Relaxed structures from a DFT study of a single Cu adatom on two layers of pseudomorphic Re on Ru(0001)

They can include metastable forms and reference structures, such as a clean host or a free molecule. Learned potentials proposed many of the starting structures, and made any amorphous part.

A clean slab (Re32Ru48), relaxed in r2SCAN+rVV10 with the first 32 atoms held:
80
Lattice="10.7864 0 0 5.3932 9.3413 0 0 0 24" pbc="T T F"
Ru 0 0 2
Ru 2.697 0 2
Ru 5.393 0 2
Ru 8.09 0 2
Ru 1.348 2.335 2
Ru 4.045 2.335 2
Ru 6.742 2.335 2
Ru 9.438 2.335 2
Ru 2.697 4.671 2
Ru 5.393 4.671 2
Ru 8.09 4.671 2
Ru 10.786 4.671 2
Ru 4.045 7.006 2
Ru 6.742 7.006 2
Ru 9.438 7.006 2
Ru 12.135 7.006 2
Ru 2.697 1.557 4.127
Ru 5.393 1.557 4.127
Ru 8.09 1.557 4.127
Ru 10.786 1.557 4.127
Ru 4.045 3.892 4.127
Ru 6.742 3.892 4.127
Ru 9.438 3.892 4.127
Ru 12.135 3.892 4.127
Ru 5.393 6.228 4.127
Ru 8.09 6.228 4.127
Ru 10.786 6.228 4.127
Ru 13.483 6.228 4.127
Ru 6.742 8.563 4.127
Ru 9.438 8.563 4.127
Ru 12.135 8.563 4.127
Ru 14.831 8.563 4.127
Ru 0 0 6.23
Ru 2.697 0 6.23
Ru 5.393 0 6.23
Ru 8.09 0 6.23
Ru 1.348 2.335 6.23
Ru 4.045 2.335 6.23
Ru 6.742 2.335 6.23
Ru 9.438 2.335 6.23
Ru 2.697 4.671 6.23
Ru 5.393 4.671 6.23
Ru 8.09 4.671 6.23
Ru 10.786 4.671 6.23
Ru 4.045 7.006 6.23
Ru 6.742 7.006 6.23
Ru 9.438 7.006 6.23
Ru 12.135 7.006 6.23
Re 2.697 1.557 8.475
Re 5.393 1.557 8.475
Re 8.09 1.557 8.475
Re 10.786 1.557 8.475
Re 4.045 3.892 8.475
Re 6.742 3.892 8.475
Re 9.438 3.892 8.475
Re 12.135 3.892 8.475
Re 5.393 6.228 8.475
Re 8.09 6.228 8.475
Re 10.786 6.228 8.475
Re 13.483 6.228 8.475
Re 6.742 8.563 8.475
Re 9.438 8.563 8.475
Re 12.135 8.563 8.475
Re 14.831 8.563 8.475
Re 0 0 10.607
Re 2.697 0 10.607
Re 5.393 0 10.607
Re 8.09 0 10.607
Re 1.348 2.335 10.607
Re 4.045 2.335 10.607
Re 6.742 2.335 10.607
Re 9.438 2.335 10.607
Re 2.697 4.671 10.607
Re 5.393 4.671 10.607
Re 8.09 4.671 10.607
Re 10.786 4.671 10.607
Re 4.045 7.006 10.607
Re 6.742 7.006 10.607
Re 9.438 7.006 10.607
Re 12.135 7.006 10.607

A clean slab (Re32Ru48), relaxed in PBEsol with the first 32 atoms held:
80
Lattice="10.7644 0 0 5.3822 9.3222 0 0 0 23.951" pbc="T T F"
Ru 0 0 1.996
Ru 2.691 0 1.996
Ru 5.382 0 1.996
Ru 8.073 0 1.996
Ru 1.345 2.33 1.996
Ru 4.037 2.33 1.996
Ru 6.728 2.33 1.996
Ru 9.419 2.33 1.996
Ru 2.691 4.661 1.996
Ru 5.382 4.661 1.996
Ru 8.073 4.661 1.996
Ru 10.764 4.661 1.996
Ru 4.037 6.992 1.996
Ru 6.728 6.992 1.996
Ru 9.419 6.992 1.996
Ru 12.11 6.992 1.996
Ru 2.691 1.554 4.118
Ru 5.382 1.554 4.118
Ru 8.073 1.554 4.118
Ru 10.764 1.554 4.118
Ru 4.037 3.884 4.118
Ru 6.728 3.884 4.118
Ru 9.419 3.884 4.118
Ru 12.11 3.884 4.118
Ru 5.382 6.215 4.118
Ru 8.073 6.215 4.118
Ru 10.764 6.215 4.118
Ru 13.456 6.215 4.118
Ru 6.728 8.545 4.118
Ru 9.419 8.545 4.118
Ru 12.11 8.545 4.118
Ru 14.801 8.545 4.118
Ru 0 0 6.218
Ru 2.691 0 6.218
Ru 5.382 0 6.218
Ru 8.073 0 6.218
Ru 1.345 2.33 6.218
Ru 4.037 2.33 6.218
Ru 6.728 2.33 6.218
Ru 9.419 2.33 6.218
Ru 2.691 4.661 6.218
Ru 5.382 4.661 6.218
Ru 8.073 4.661 6.218
Ru 10.764 4.661 6.218
Ru 4.037 6.992 6.218
Ru 6.728 6.992 6.218
Ru 9.419 6.992 6.218
Ru 12.11 6.992 6.218
Re 2.691 1.554 8.458
Re 5.382 1.554 8.458
Re 8.073 1.554 8.458
Re 10.764 1.554 8.458
Re 4.037 3.884 8.458
Re 6.728 3.884 8.458
Re 9.419 3.884 8.458
Re 12.11 3.884 8.458
Re 5.382 6.215 8.458
Re 8.073 6.215 8.458
Re 10.764 6.215 8.458
Re 13.456 6.215 8.458
Re 6.728 8.545 8.458
Re 9.419 8.545 8.458
Re 12.11 8.545 8.458
Re 14.801 8.545 8.458
Re 0 0 10.592
Re 2.691 0 10.592
Re 5.382 0 10.592
Re 8.073 0 10.592
Re 1.345 2.33 10.592
Re 4.037 2.33 10.592
Re 6.728 2.33 10.592
Re 9.419 2.33 10.592
Re 2.691 4.661 10.592
Re 5.382 4.661 10.592
Re 8.073 4.661 10.592
Re 10.764 4.661 10.592
Re 4.037 6.992 10.592
Re 6.728 6.992 10.592
Re 9.419 6.992 10.592
Re 12.11 6.992 10.592

A clean slab (Re32Ru48), relaxed in RPBE with the first 32 atoms held:
80
Lattice="10.9376 0 0 5.4688 9.4723 0 0 0 24.3365" pbc="T T F"
Ru 0 0 2.028
Ru 2.734 0 2.028
Ru 5.469 0 2.028
Ru 8.203 0 2.028
Ru 1.367 2.368 2.028
Ru 4.102 2.368 2.028
Ru 6.836 2.368 2.028
Ru 9.57 2.368 2.028
Ru 2.734 4.736 2.028
Ru 5.469 4.736 2.028
Ru 8.203 4.736 2.028
Ru 10.938 4.736 2.028
Ru 4.102 7.104 2.028
Ru 6.836 7.104 2.028
Ru 9.57 7.104 2.028
Ru 12.305 7.104 2.028
Ru 2.734 1.579 4.184
Ru 5.469 1.579 4.184
Ru 8.203 1.579 4.184
Ru 10.938 1.579 4.184
Ru 4.102 3.947 4.184
Ru 6.836 3.947 4.184
Ru 9.57 3.947 4.184
Ru 12.305 3.947 4.184
Ru 5.469 6.315 4.184
Ru 8.203 6.315 4.184
Ru 10.938 6.315 4.184
Ru 13.672 6.315 4.184
Ru 6.836 8.683 4.184
Ru 9.57 8.683 4.184
Ru 12.305 8.683 4.184
Ru 15.039 8.683 4.184
Ru 0 0 6.317
Ru 2.734 0 6.317
Ru 5.469 0 6.317
Ru 8.203 0 6.317
Ru 1.367 2.368 6.317
Ru 4.102 2.368 6.317
Ru 6.836 2.368 6.317
Ru 9.57 2.368 6.317
Ru 2.734 4.736 6.317
Ru 5.469 4.736 6.317
Ru 8.203 4.736 6.317
Ru 10.938 4.736 6.317
Ru 4.102 7.104 6.317
Ru 6.836 7.104 6.317
Ru 9.57 7.104 6.317
Ru 12.305 7.104 6.317
Re 2.734 1.579 8.589
Re 5.469 1.579 8.589
Re 8.203 1.579 8.589
Re 10.938 1.579 8.589
Re 4.102 3.947 8.589
Re 6.836 3.947 8.589
Re 9.57 3.947 8.589
Re 12.305 3.947 8.589
Re 5.469 6.315 8.589
Re 8.203 6.315 8.589
Re 10.938 6.315 8.589
Re 13.672 6.315 8.589
Re 6.836 8.683 8.589
Re 9.57 8.683 8.589
Re 12.305 8.683 8.589
Re 15.039 8.683 8.589
Re 0 0 10.736
Re 2.734 0 10.736
Re 5.469 0 10.736
Re 8.203 0 10.736
Re 1.367 2.368 10.736
Re 4.102 2.368 10.736
Re 6.836 2.368 10.736
Re 9.57 2.368 10.736
Re 2.734 4.736 10.736
Re 5.469 4.736 10.736
Re 8.203 4.736 10.736
Re 10.938 4.736 10.736
Re 4.102 7.104 10.736
Re 6.836 7.104 10.736
Re 9.57 7.104 10.736
Re 12.305 7.104 10.736
